Relaxed structures from a DFT study of V on Mo's site at the 1/2⟨111⟩ edge dislocation in Mo (Im-3m)

They can include metastable forms and reference structures, such as a clean host or a free molecule. Learned potentials proposed many of the starting structures, and made any amorphous part.

The defect in the dipole's cell (Mo608V), relaxed in PBEsol with the first 427 atoms held:
609
Lattice="39.4671 0 0 0.48 30.9928 -2.5555 0 0 7.6665" pbc="T T T"
Mo 0.737 15.525 -1.279
Mo 3.352 15.666 -1.283
Mo 16.553 15.688 -1.271
Mo 5.978 15.79 -1.285
Mo 13.926 15.808 -1.269
Mo 8.623 15.868 -1.281
Mo 11.278 15.875 -1.274
Mo 29.684 19.533 -1.282
Mo 27.104 19.623 -1.289
Mo 32.266 19.604 -1.273
Mo 24.531 19.795 -1.278
Mo 34.839 19.768 -1.281
Mo 37.435 19.928 -1.289
Mo 21.933 19.953 -1.27
Mo 0.596 20.058 -1.292
Mo 19.305 20.083 -1.265
Mo 3.249 20.169 -1.292
Mo 16.651 20.191 -1.264
Mo 5.921 20.255 -1.288
Mo 8.605 20.305 -1.281
Mo 11.294 20.31 -1.274
Mo 13.979 20.27 -1.267
Mo 27.971 24.166 -1.327
Mo 25.057 24.304 -1.307
Mo 22.265 24.427 -1.293
Mo 37.087 24.398 -1.264
Mo 19.516 24.539 -1.283
Mo 39.84 24.508 -1.276
Mo 3.116 24.606 -1.279
Mo 16.776 24.633 -1.279
Mo 5.853 24.684 -1.278
Mo 8.585 24.732 -1.278
Mo 11.314 24.739 -1.277
Mo 14.043 24.704 -1.277
Mo 28.253 28.445 -1.284
Mo 31.094 28.434 -1.273
Mo 33.944 28.545 -1.273
Mo 25.401 28.574 -1.285
Mo 22.545 28.731 -1.287
Mo 36.798 28.696 -1.271
Mo 39.632 28.833 -1.274
Mo 19.711 28.874 -1.284
Mo 2.982 28.958 -1.275
Mo 16.897 29.002 -1.282
Mo 5.782 29.067 -1.276
Mo 8.563 29.141 -1.276
Mo 14.105 29.103 -1.283
Mo 11.332 29.156 -1.281
Mo 31.349 24.154 -1.236
Mo 34.287 24.279 -1.249
Mo 7.921 9.15 -0.061
Mo 0.536 0.027 -0.001
Mo 17.433 0.123 -0.001
Mo 3.369 0.162 -0.002
Mo 6.193 0.287 -0.003
Mo 14.602 0.259 -0.001
Mo 8.998 0.365 -0.001
Mo 11.792 0.355 -0.001
Mo 37.024 4.211 -0.005
Mo 0.342 4.321 -0.009
Mo 3.151 4.448 -0.015
Mo 6.005 4.602 -0.018
Mo 14.806 4.567 0.015
Mo 11.882 4.737 0
Mo 8.942 4.756 -0.001
Mo 36.887 8.604 0.007
Mo 39.581 8.703 0.005
Mo 2.783 8.817 0
Mo 5.402 8.957 -0.021
Mo 10.372 9.237 0.008
Mo 36.768 13.08 0.011
Mo 39.395 13.207 0.009
Mo 2.541 13.349 0.006
Mo 5.145 13.5 0.004
Mo 7.76 13.626 0.002
Mo 13.021 13.609 -0.001
Mo 10.391 13.67 0
Mo 34.056 17.456 -0.006
Mo 36.662 17.604 -0.008
Mo 39.271 17.75 -0.011
Mo 2.426 17.883 -0.013
Mo 18.353 17.864 0.012
Mo 5.066 17.995 -0.012
Mo 15.719 17.981 0.014
Mo 7.724 18.072 -0.007
Mo 10.396 18.096 0.002
Mo 13.065 18.064 0.01
Mo 28.889 21.777 -0.039
Mo 31.322 21.8 0.047
Mo 26.404 21.953 -0.046
Mo 33.816 21.99 0.031
Mo 23.836 22.123 -0.01
Mo 36.407 22.143 0.001
Mo 21.19 22.253 0.002
Mo 39.064 22.264 -0.007
Mo 2.286 22.367 -0.008
Mo 15.813 22.448 0.007
Mo 18.508 22.36 0.006
Mo 4.986 22.452 -0.007
Mo 7.693 22.509 -0.004
Mo 10.401 22.529 0.001
Mo 13.109 22.507 0.004
Mo 30.154 26.221 -0.002
Mo 27.205 26.314 -0.014
Mo 33.105 26.345 0.016
Mo 24.314 26.489 -0.017
Mo 35.979 26.508 0.014
Mo 21.483 26.634 -0.013
Mo 38.8 26.642 0.008
Mo 2.124 26.756 0.004
Mo 18.688 26.756 -0.007
Mo 4.898 26.854 0.002
Mo 7.657 26.924 0.001
Mo 10.407 26.95 0
Mo 13.156 26.926 -0.003
Mo 15.914 26.857 -0.004
Mo 32.944 30.681 0
Mo 35.763 30.797 -0.001
Mo 38.594 30.931 -0.001
Mo 12.836 9.119 0.058
Mo 4.847 6.682 1.25
Mo 7.726 6.818 1.226
Mo 26.007 24.257 1.242
Mo 36.157 2.006 1.274
Mo 38.969 2.127 1.272
Mo 2.33 2.26 1.269
Mo 5.179 2.408 1.269
Mo 8.033 2.543 1.271
Mo 13.721 2.477 1.281
Mo 10.875 2.571 1.279
Mo 36.044 6.367 1.277
Mo 38.785 6.46 1.275
Mo 2.066 6.567 1.267
Mo 14.068 6.742 1.31
Mo 11.056 6.852 1.3
Mo 35.934 10.801 1.29
Mo 38.594 10.906 1.29
Mo 1.764 11.03 1.288
Mo 4.369 11.178 1.281
Mo 6.945 11.353 1.271
Mo 12.107 11.42 1.286
Mo 9.524 11.462 1.274
Mo 35.846 15.293 1.283
Mo 38.463 15.43 1.279
Mo 1.608 15.573 1.275
Mo 4.225 15.71 1.271
Mo 6.857 15.822 1.271
Mo 14.804 15.772 1.287
Mo 9.509 15.879 1.276
Mo 12.163 15.86 1.284
Mo 30.546 19.54 1.279
Mo 27.963 19.579 1.267
Mo 25.39 19.734 1.272
Mo 33.125 19.651 1.282
Mo 35.701 19.825 1.271
Mo 22.803 19.905 1.283
Mo 20.184 20.042 1.288
Mo 38.308 19.973 1.265
Mo 1.477 20.097 1.264
Mo 4.138 20.201 1.263
Mo 14.872 20.248 1.29
Mo 17.538 20.157 1.291
Mo 6.814 20.276 1.27
Mo 9.502 20.311 1.276
Mo 12.19 20.302 1.284
Mo 29.027 24.149 1.255
Mo 32.351 24.185 1.327
Mo 35.228 24.321 1.302
Mo 23.188 24.387 1.257
Mo 38.007 24.436 1.286
Mo 1.288 24.542 1.279
Mo 20.43 24.503 1.27
Mo 4.029 24.635 1.277
Mo 17.689 24.604 1.276
Mo 6.765 24.704 1.276
Mo 9.495 24.739 1.278
Mo 12.223 24.732 1.278
Mo 14.953 24.684 1.278
Mo 29.2 28.429 1.274
Mo 26.354 28.522 1.272
Mo 32.042 28.46 1.282
Mo 34.896 28.595 1.284
Mo 23.495 28.68 1.269
Mo 37.745 28.743 1.284
Mo 20.653 28.828 1.27
Mo 1.106 28.876 1.282
Mo 3.917 28.997 1.28
Mo 17.833 28.961 1.272
Mo 6.712 29.097 1.28
Mo 12.255 29.145 1.275
Mo 15.033 29.074 1.272
Mo 9.486 29.154 1.278
Mo 37.95 4.246 2.55
Mo 1.275 4.361 2.545
Mo 4.096 4.495 2.539
Mo 6.971 4.659 2.537
Mo 6.254 9.014 2.521
Mo 8.748 9.203 2.507
Mo 34.926 17.504 2.549
Mo 37.531 17.654 2.547
Mo 0.676 17.796 2.544
Mo 3.303 17.923 2.542
Mo 5.95 18.025 2.544
Mo 29.695 21.763 2.547
Mo 27.233 21.879 2.495
Mo 24.703 22.072 2.538
Mo 0.491 22.3 2.548
Mo 3.185 22.398 2.547
Mo 5.887 22.475 2.549
Mo 25.269 26.432 2.539
Mo 22.421 26.589 2.541
Mo 19.617 26.718 2.547
Mo 1.48 0.072 2.554
Mo 4.312 0.206 2.554
Mo 15.544 0.216 2.554
Mo 7.13 0.321 2.553
Mo 12.727 0.331 2.556
Mo 9.93 0.373 2.554
Mo 35.176 4.148 2.552
Mo 12.871 4.684 2.567
Mo 9.923 4.78 2.555
Mo 37.787 8.635 2.562
Mo 1.008 8.739 2.56
Mo 3.665 8.86 2.552
Mo 13.665 9.045 2.599
Mo 11.18 9.222 2.593
Mo 37.646 13.12 2.566
Mo 0.801 13.253 2.564
Mo 3.409 13.399 2.561
Mo 6.015 13.547 2.559
Mo 13.892 13.569 2.553
Mo 8.635 13.652 2.557
Mo 11.269 13.661 2.556
Mo 32.312 17.377 2.552
Mo 19.227 17.82 2.566
Mo 16.6 17.945 2.569
Mo 13.952 18.041 2.567
Mo 8.614 18.086 2.55
Mo 11.287 18.092 2.56
Mo 32.148 21.854 2.614
Mo 34.668 22.046 2.574
Mo 22.076 22.214 2.556
Mo 37.289 22.186 2.553
Mo 19.405 22.326 2.561
Mo 16.712 22.421 2.562
Mo 8.596 22.52 2.553
Mo 11.304 22.526 2.557
Mo 14.012 22.491 2.56
Mo 31.135 26.246 2.554
Mo 28.195 26.261 2.554
Mo 34.071 26.401 2.572
Mo 36.924 26.555 2.568
Mo 39.732 26.682 2.562
Mo 3.05 26.791 2.558
Mo 16.837 26.826 2.55
Mo 5.819 26.882 2.557
Mo 8.574 26.938 2.556
Mo 11.323 26.948 2.554
Mo 14.074 26.907 2.552
Mo 33.881 30.716 2.556
Mo 36.706 30.841 2.555
Mo 39.539 30.976 2.555
Mo 34.292 1.935 3.829
Mo 37.092 2.045 3.829
Mo 0.443 2.17 3.827
Mo 3.277 2.308 3.824
Mo 14.674 2.425 3.839
Mo 6.132 2.458 3.825
Mo 8.98 2.568 3.826
Mo 11.822 2.555 3.837
Mo 36.957 6.397 3.832
Mo 0.233 6.494 3.828
Mo 2.987 6.605 3.816
Mo 5.788 6.724 3.801
Mo 8.73 6.847 3.791
Mo 36.823 10.834 3.845
Mo 39.476 10.945 3.845
Mo 2.636 11.076 3.842
Mo 5.231 11.236 3.833
Mo 7.805 11.399 3.826
Mo 12.967 11.376 3.841
Mo 10.387 11.468 3.835
Mo 34.094 15.213 3.839
Mo 36.719 15.337 3.837
Mo 39.334 15.478 3.833
Mo 2.48 15.62 3.828
Mo 15.679 15.732 3.841
Mo 5.101 15.752 3.825
Mo 7.739 15.848 3.828
Mo 13.045 15.837 3.841
Mo 10.394 15.881 3.835
Mo 28.822 19.548 3.825
Mo 31.406 19.565 3.838
Mo 26.245 19.673 3.825
Mo 33.982 19.707 3.835
Mo 23.668 19.852 3.836
Mo 36.566 19.879 3.825
Mo 21.06 19.999 3.843
Mo 39.184 20.016 3.82
Mo 2.362 20.134 3.819
Mo 18.423 20.121 3.846
Mo 5.028 20.23 3.821
Mo 15.762 20.221 3.846
Mo 7.709 20.293 3.827
Mo 10.398 20.313 3.834
Mo 13.085 20.288 3.841
Mo 30.25 24.149 3.846
Mo 26.979 24.205 3.786
Mo 24.119 24.346 3.808
Mo 21.346 24.466 3.824
Mo 38.925 24.473 3.838
Mo 2.202 24.575 3.833
Mo 18.602 24.572 3.83
Mo 4.942 24.661 3.832
Mo 7.675 24.72 3.832
Mo 10.405 24.741 3.833
Mo 13.133 24.72 3.833
Mo 15.864 24.66 3.832
Mo 30.148 28.426 3.835
Mo 27.305 28.478 3.828
Mo 32.991 28.498 3.837
Mo 24.448 28.627 3.825
Mo 35.848 28.646 3.84
Mo 21.598 28.781 3.825
Mo 38.689 28.789 3.839
Mo 2.045 28.918 3.836
Mo 18.771 28.919 3.827
Mo 4.851 29.034 3.835
Mo 15.964 29.04 3.828
Mo 7.638 29.122 3.835
Mo 13.179 29.128 3.829
Mo 10.409 29.159 3.832
Mo 12.106 6.833 3.881
Mo 33.33 24.232 3.87
Mo 36.161 24.359 3.853
Mo 2.425 0.117 5.11
Mo 5.254 0.248 5.109
Mo 16.488 0.17 5.109
Mo 8.065 0.348 5.109
Mo 13.663 0.298 5.111
Mo 10.86 0.369 5.109
Mo 36.099 4.179 5.106
Mo 38.878 4.283 5.103
Mo 2.211 4.403 5.099
Mo 5.047 4.546 5.093
Mo 13.843 4.626 5.127
Mo 7.948 4.712 5.099
Mo 10.895 4.772 5.108
Mo 38.685 8.668 5.117
Mo 1.898 8.776 5.114
Mo 4.54 8.907 5.101
Mo 7.095 9.082 5.061
Mo 9.574 9.234 5.087
Mo 35.888 13.042 5.121
Mo 38.521 13.163 5.121
Mo 1.672 13.3 5.119
Mo 4.277 13.45 5.115
Mo 14.762 13.523 5.107
Mo 6.886 13.59 5.114
Mo 12.146 13.64 5.111
Mo 9.513 13.667 5.112
Mo 33.185 17.413 5.106
Mo 35.794 17.554 5.105
Mo 38.4 17.703 5.101
Mo 1.55 17.84 5.099
Mo 17.478 17.906 5.124
Mo 4.184 17.96 5.098
Mo 14.837 18.013 5.123
Mo 6.836 18.051 5.101
Mo 9.504 18.094 5.109
Mo 12.177 18.081 5.118
Mo 28.059 21.819 5.053
Mo 30.495 21.768 5.135
Mo 25.558 22.018 5.081
Mo 35.532 22.096 5.119
Mo 22.958 22.17 5.108
Mo 38.174 22.226 5.106
Mo 1.388 22.334 5.103
Mo 20.299 22.291 5.116
Mo 4.085 22.426 5.103
Mo 17.611 22.392 5.118
Mo 6.79 22.494 5.105
Mo 9.499 22.527 5.11
Mo 12.207 22.519 5.113
Mo 14.913 22.471 5.117
Mo 29.181 26.228 5.112
Mo 32.129 26.291 5.121
Mo 26.233 26.372 5.093
Mo 23.365 26.541 5.095
Mo 35.029 26.457 5.126
Mo 37.864 26.6 5.121
Mo 1.196 26.72 5.116
Mo 20.548 26.677 5.101
Mo 3.974 26.824 5.113
Mo 17.761 26.792 5.105
Mo 6.739 26.905 5.112
Mo 9.491 26.947 5.111
Mo 12.239 26.94 5.108
Mo 14.993 26.884 5.107
Mo 32.009 30.654 5.112
Mo 34.821 30.755 5.111
Mo 37.65 30.886 5.111
Mo 12.011 9.179 5.168
Mo 32.975 21.922 5.159
Mo 6.746 6.771 6.35
Mo 35.223 1.969 6.385
Mo 38.03 2.085 6.383
Mo 1.385 2.214 6.382
Mo 4.227 2.357 6.38
Mo 15.628 2.372 6.396
Mo 7.084 2.505 6.384
Mo 12.77 2.521 6.391
Mo 9.927 2.575 6.386
Mo 37.871 6.428 6.387
Mo 1.149 6.53 6.381
Mo 3.913 6.644 6.367
Mo 13.098 6.794 6.433
Mo 9.837 6.851 6.375
Mo 37.71 10.868 6.401
Mo 0.888 10.987 6.401
Mo 3.505 11.125 6.396
Mo 6.089 11.297 6.385
Mo 13.826 11.325 6.396
Mo 8.665 11.438 6.381
Mo 11.248 11.452 6.396
Mo 34.971 15.251 6.394
Mo 37.592 15.383 6.391
Mo 19.167 15.547 -1.276
Mo 25.999 4.097 0.002
Mo 28.747 4.056 0
Mo 31.497 4.064 -0.003
Mo 34.254 4.121 -0.004
Mo 23.241 4.18 0.001
Mo 20.461 4.284 0.006
Mo 17.656 4.411 0.012
Mo 26.055 8.509 -0.02
Mo 28.763 8.474 -0.004
Mo 31.473 8.481 0.001
Mo 34.184 8.527 0.005
Mo 23.371 8.578 -0.016
Mo 20.673 8.673 -0.008
Mo 18 8.785 -0.003
Mo 15.368 8.926 0.015
Mo 28.782 12.905 -0.006
Mo 31.457 12.914 0.003
Mo 23.474 13.048 -0.017
Mo 26.12 12.954 -0.014
Mo 34.121 12.976 0.009
Mo 20.847 13.177 -0.013
Mo 18.235 13.319 -0.008
Mo 15.632 13.473 -0.004
Mo 28.802 17.338 -0.002
Mo 31.436 17.349 -0.004
Mo 26.179 17.429 0
Mo 23.574 17.575 0.003
Mo 20.97 17.727 0.008
Mo 30.144 30.628 -0.001
Mo 27.347 30.67 -0.002
Mo 24.531 30.784 -0.001
Mo 21.697 30.924 -0.001
Mo 30.586 1.848 1.276
Mo 25.041 1.93 1.281
Mo 27.818 1.857 1.279
Mo 33.362 1.906 1.274
Mo 22.243 2.04 1.281
Mo 19.423 2.171 1.283
Mo 16.581 2.319 1.284
Mo 25.12 6.321 1.276
Mo 27.846 6.272 1.276
Mo 30.575 6.263 1.276
Mo 33.307 6.298 1.277
Mo 22.389 6.399 1.278
Mo 19.647 6.497 1.282
Mo 16.888 6.613 1.295
Mo 25.201 10.748 1.264
Mo 27.878 10.696 1.27
Mo 30.568 10.688 1.277
Mo 33.256 10.725 1.285
Mo 22.537 10.839 1.263
Mo 19.89 10.956 1.264
Mo 17.27 11.093 1.27
Mo 14.682 11.264 1.281
Mo 27.909 15.138 1.27
Mo 30.562 15.121 1.277
Mo 25.268 15.222 1.267
Mo 33.214 15.18 1.283
Mo 22.647 15.355 1.271
Mo 20.037 15.498 1.277
Mo 17.426 15.642 1.283
Mo 21.57 8.639 2.547
Mo 27.004 12.929 2.546
Mo 24.353 13.014 2.54
Mo 21.721 13.132 2.541
Mo 19.104 13.27 2.546
Mo 18.379 0.075 2.554
Mo 24.161 4.148 2.558
Mo 26.914 4.081 2.559
Mo 29.663 4.053 2.554
Mo 32.415 4.079 2.553
Mo 21.39 4.247 2.56
Mo 18.594 4.366 2.566
Mo 15.763 4.511 2.57
Mo 26.952 8.494 2.557
Mo 29.666 8.472 2.554
Mo 32.376 8.492 2.558
Mo 35.087 8.55 2.561
Mo 24.266 8.552 2.56
Mo 18.886 8.746 2.551
Mo 16.237 8.876 2.562
Mo 29.674 12.902 2.552
Mo 32.346 12.929 2.561
Mo 35.005 13.007 2.565
Mo 16.499 13.421 2.551
Mo 29.68 17.33 2.553
Mo 27.051 17.389 2.554
Mo 24.441 17.524 2.558
Mo 21.839 17.677 2.562
Mo 28.282 30.646 2.554
Mo 31.075 30.637 2.555
Mo 25.472 30.742 2.554
Mo 22.643 30.877 2.555
Mo 28.74 1.847 3.834
Mo 25.969 1.9 3.836
Mo 31.51 1.861 3.83
Mo 23.178 2 3.836
Mo 20.365 2.126 3.838
Mo 17.531 2.268 3.84
Mo 26.024 6.312 3.838
Mo 28.753 6.265 3.831
Mo 31.484 6.271 3.832
Mo 34.218 6.318 3.832
Mo 23.307 6.378 3.838
Mo 20.563 6.462 3.835
Mo 17.812 6.574 3.846
Mo 26.087 10.714 3.828
Mo 28.773 10.687 3.828
Mo 31.464 10.695 3.836
Mo 34.15 10.746 3.842
Mo 23.429 10.798 3.823
Mo 20.771 10.914 3.819
Mo 18.141 11.044 3.823
Mo 15.541 11.203 3.831
Mo 28.792 15.122 3.827
Mo 31.448 15.133 3.834
Mo 26.145 15.188 3.823
Mo 23.519 15.308 3.824
Mo 20.906 15.45 3.83
Mo 18.296 15.594 3.837
Mo 15.018 6.695 3.86
Mo 19.326 0.028 5.11
Mo 25.081 4.122 5.113
Mo 27.832 4.065 5.112
Mo 30.58 4.056 5.109
Mo 33.334 4.098 5.108
Mo 22.316 4.211 5.114
Mo 19.529 4.324 5.119
Mo 16.712 4.459 5.125
V 25.16 8.529 5.103
Mo 27.847 8.482 5.107
Mo 30.566 8.474 5.11
Mo 33.281 8.507 5.115
Mo 22.481 8.607 5.101
Mo 35.987 8.576 5.117
Mo 19.782 8.708 5.104
Mo 17.115 8.829 5.112
Mo 14.513 8.981 5.138
Mo 27.893 12.916 5.102
Mo 30.566 12.905 5.111
Mo 33.235 12.95 5.119
Mo 25.235 12.981 5.096
Mo 22.596 13.09 5.095
Mo 19.974 13.223 5.1
Mo 17.366 13.37 5.104
Mo 30.558 17.333 5.108
Mo 27.925 17.358 5.109
Mo 25.309 17.474 5.113
Mo 22.707 17.627 5.116
Mo 20.1 17.773 5.12
Mo 29.213 30.632 5.111
Mo 26.411 30.702 5.109
Mo 23.588 30.83 5.11
Mo 20.751 30.972 5.11
Mo 29.663 1.843 6.388
Mo 26.894 1.875 6.391
Mo 32.434 1.88 6.385
Mo 24.111 1.963 6.392
Mo 21.306 2.083 6.392
Mo 18.478 2.219 6.395
Mo 26.931 6.292 6.382
Mo 29.664 6.261 6.387
Mo 32.395 6.282 6.387
Mo 35.131 6.341 6.388
Mo 21.477 6.431 6.39
Mo 24.216 6.356 6.38
Mo 18.731 6.535 6.396
Mo 15.957 6.653 6.412
Mo 26.977 10.701 6.373
Mo 29.67 10.686 6.386
Mo 32.36 10.707 6.393
Mo 24.315 10.764 6.368
Mo 35.043 10.772 6.4
Mo 21.654 10.874 6.374
Mo 19.014 10.998 6.376
Mo 16.404 11.145 6.383
Mo 29.678 15.118 6.385
Mo 27.026 15.16 6.379
Mo 32.332 15.153 6.392
Mo 24.392 15.264 6.379
Mo 21.777 15.401 6.383

The defect in the perfect supercell (Mo215V), relaxed in PBEsol with the first 40 atoms held:
216
Lattice="21.6841 0 0 10.8421 19.9182 3.8332 0 0 7.6665" pbc="T T T"
Mo 13.553 0 0
Mo 14.456 0 2.556
Mo 14.456 8.853 2.556
Mo 9.035 13.279 2.556
Mo 11.746 13.279 2.556
Mo 14.456 13.279 2.556
Mo 17.167 13.279 2.556
Mo 13.553 2.213 3.833
Mo 13.553 6.639 3.833
Mo 13.553 11.066 3.833
Mo 21.684 15.492 3.833
Mo 24.395 15.492 3.833
Mo 27.105 15.492 3.833
Mo 12.649 0 5.111
Mo 12.649 8.853 5.111
Mo 9.939 13.279 5.111
Mo 12.649 13.279 5.111
Mo 15.36 13.279 5.111
Mo 18.07 13.279 5.111
Mo 23.491 17.705 5.111
Mo 26.202 17.705 5.111
Mo 11.746 11.066 6.389
Mo 14.456 11.066 6.389
Mo 19.877 15.492 6.389
Mo 22.588 15.492 6.389
Mo 25.298 15.492 6.389
Mo 28.009 15.492 6.389
Mo 13.553 8.853 7.667
Mo 10.842 13.279 7.667
Mo 13.553 13.279 7.667
Mo 16.263 13.279 7.667
Mo 24.395 17.705 7.667
Mo 12.649 11.066 8.944
Mo 15.36 11.066 8.944
Mo 20.781 15.492 8.944
Mo 23.491 15.492 8.944
Mo 26.202 15.492 8.944
Mo 28.912 15.492 8.944
Mo 22.588 17.705 10.222
Mo 25.298 17.705 10.222
Mo 5.418 0.004 0.001
Mo 8.129 0.002 0
Mo 10.841 0.001 0
Mo 16.264 0.001 0
Mo 18.976 0.002 0
Mo 1.813 2.229 1.271
Mo 4.508 2.225 1.272
Mo 7.224 2.214 1.279
Mo 9.936 2.215 1.278
Mo 12.649 2.213 1.278
Mo 15.361 2.213 1.278
Mo 18.073 2.215 1.277
Mo 20.786 2.216 1.278
Mo 7.224 6.638 1.278
Mo 9.936 6.638 1.277
Mo 12.649 6.639 1.278
Mo 15.36 6.639 1.278
Mo 18.073 6.638 1.277
Mo 20.786 6.637 1.277
Mo 3.608 4.426 2.542
Mo 22.599 4.426 2.548
Mo 0.906 0.007 2.553
Mo 3.614 0.004 2.556
Mo 6.322 0.003 2.556
Mo 9.033 0.001 2.556
Mo 11.745 0.001 2.555
Mo 17.168 0.001 2.555
Mo 19.88 0.002 2.555
Mo 6.319 4.426 2.555
Mo 9.032 4.426 2.555
Mo 11.745 4.426 2.556
Mo 14.456 4.426 2.555
Mo 17.17 4.426 2.555
Mo 19.882 4.427 2.555
Mo 6.322 8.849 2.556
Mo 22.59 8.847 2.553
Mo 25.297 8.848 2.555
Mo 9.033 8.851 2.556
Mo 11.745 8.852 2.555
Mo 17.168 8.852 2.555
Mo 19.88 8.851 2.555
Mo 19.877 13.279 2.555
Mo 22.588 13.277 2.556
Mo 25.298 13.278 2.555
Mo 28.009 13.278 2.556
Mo 2.71 2.218 3.834
Mo 5.417 2.216 3.833
Mo 8.129 2.214 3.833
Mo 10.841 2.214 3.833
Mo 16.264 2.214 3.833
Mo 18.976 2.215 3.833
Mo 21.688 2.216 3.833
Mo 5.417 6.636 3.833
Mo 8.129 6.638 3.833
Mo 10.841 6.639 3.833
Mo 16.265 6.639 3.833
Mo 18.977 6.639 3.833
Mo 21.688 6.637 3.833
Mo 24.395 6.635 3.832
Mo 8.131 11.065 3.833
Mo 10.841 11.065 3.833
Mo 16.264 11.065 3.833
Mo 18.975 11.065 3.833
Mo 21.685 11.064 3.833
Mo 24.395 11.061 3.833
Mo 27.104 11.064 3.833
Mo 10.843 15.493 3.834
Mo 13.553 15.494 3.834
Mo 16.263 15.493 3.833
Mo 18.974 15.493 3.833
Mo 29.816 15.493 3.833
Mo 1.808 0.005 5.111
Mo 4.515 0.006 5.113
Mo 7.225 0.002 5.111
Mo 9.937 0.001 5.111
Mo 15.361 0.001 5.111
Mo 18.072 0.001 5.111
Mo 20.784 0.004 5.111
Mo 4.506 4.426 5.118
Mo 7.223 4.426 5.111
Mo 9.935 4.426 5.112
Mo 12.649 4.426 5.111
Mo 15.361 4.426 5.111
Mo 18.073 4.426 5.111
Mo 20.786 4.426 5.111
Mo 23.497 4.427 5.123
Mo 20.784 8.85 5.11
Mo 23.491 8.848 5.11
Mo 26.199 8.846 5.113
Mo 7.225 8.851 5.111
Mo 9.937 8.852 5.111
Mo 15.361 8.852 5.111
Mo 18.072 8.852 5.111
Mo 7.228 13.278 5.111
Mo 20.781 13.278 5.111
Mo 23.491 13.278 5.111
Mo 26.201 13.277 5.111
Mo 9.94 17.708 5.111
Mo 12.65 17.708 5.111
Mo 15.359 17.707 5.111
Mo 18.069 17.706 5.111
Mo 20.78 17.705 5.111
Mo 28.913 17.706 5.111
Mo 3.608 2.229 6.396
Mo 6.319 2.216 6.389
Mo 9.032 2.215 6.389
Mo 11.745 2.213 6.389
Mo 14.456 2.213 6.389
Mo 17.169 2.215 6.389
Mo 19.881 2.215 6.388
Mo 22.597 2.225 6.394
Mo 3.608 6.624 6.395
Mo 6.32 6.636 6.389
Mo 9.032 6.638 6.389
Mo 11.745 6.639 6.389
Mo 14.456 6.639 6.389
Mo 17.17 6.638 6.389
Mo 19.881 6.638 6.388
Mo 22.597 6.628 6.394
Mo 6.323 11.063 6.389
Mo 9.034 11.065 6.389
Mo 17.168 11.066 6.389
Mo 19.878 11.065 6.389
Mo 22.588 11.064 6.389
Mo 25.298 11.063 6.388
Mo 9.036 15.492 6.389
Mo 11.746 15.493 6.389
Mo 14.456 15.493 6.389
Mo 17.166 15.493 6.389
Mo 0.002 0.004 7.666
Mo 2.711 0.006 7.667
V 2.711 4.426 7.666
Mo 5.403 4.426 7.667
Mo 8.124 4.426 7.667
Mo 10.841 4.426 7.667
Mo 13.553 4.426 7.666
Mo 16.264 4.426 7.666
Mo 18.982 4.426 7.666
Mo 21.702 4.427 7.665
Mo 5.419 8.849 7.667
Mo 21.687 8.849 7.665
Mo 24.394 8.847 7.667
Mo 8.129 8.851 7.666
Mo 10.841 8.852 7.667
Mo 16.264 8.852 7.666
Mo 18.976 8.851 7.667
Mo 8.131 13.278 7.666
Mo 18.974 13.278 7.667
Mo 21.684 13.278 7.666
Mo 24.395 13.277 7.667
Mo 27.105 13.278 7.666
Mo 10.843 17.707 7.667
Mo 13.553 17.709 7.666
Mo 16.262 17.707 7.666
Mo 18.973 17.706 7.667
Mo 21.683 17.706 7.667
Mo 27.106 17.706 7.666
Mo 29.817 17.706 7.667
Mo 4.508 6.628 8.938
Mo 23.498 6.623 8.937
Mo 7.227 11.065 8.944
Mo 9.938 11.065 8.944
Mo 18.071 11.065 8.944
Mo 20.782 11.063 8.944
Mo 23.491 11.063 8.944
Mo 26.201 11.063 8.944
Mo 9.939 15.493 8.944
Mo 12.649 15.493 8.945
Mo 15.36 15.493 8.944
Mo 18.07 15.492 8.944
Mo 11.746 17.707 10.222
Mo 14.456 17.708 10.222
Mo 17.165 17.707 10.222
Mo 19.876 17.706 10.222
Mo 28.009 17.706 10.222
Mo 30.72 17.706 10.222
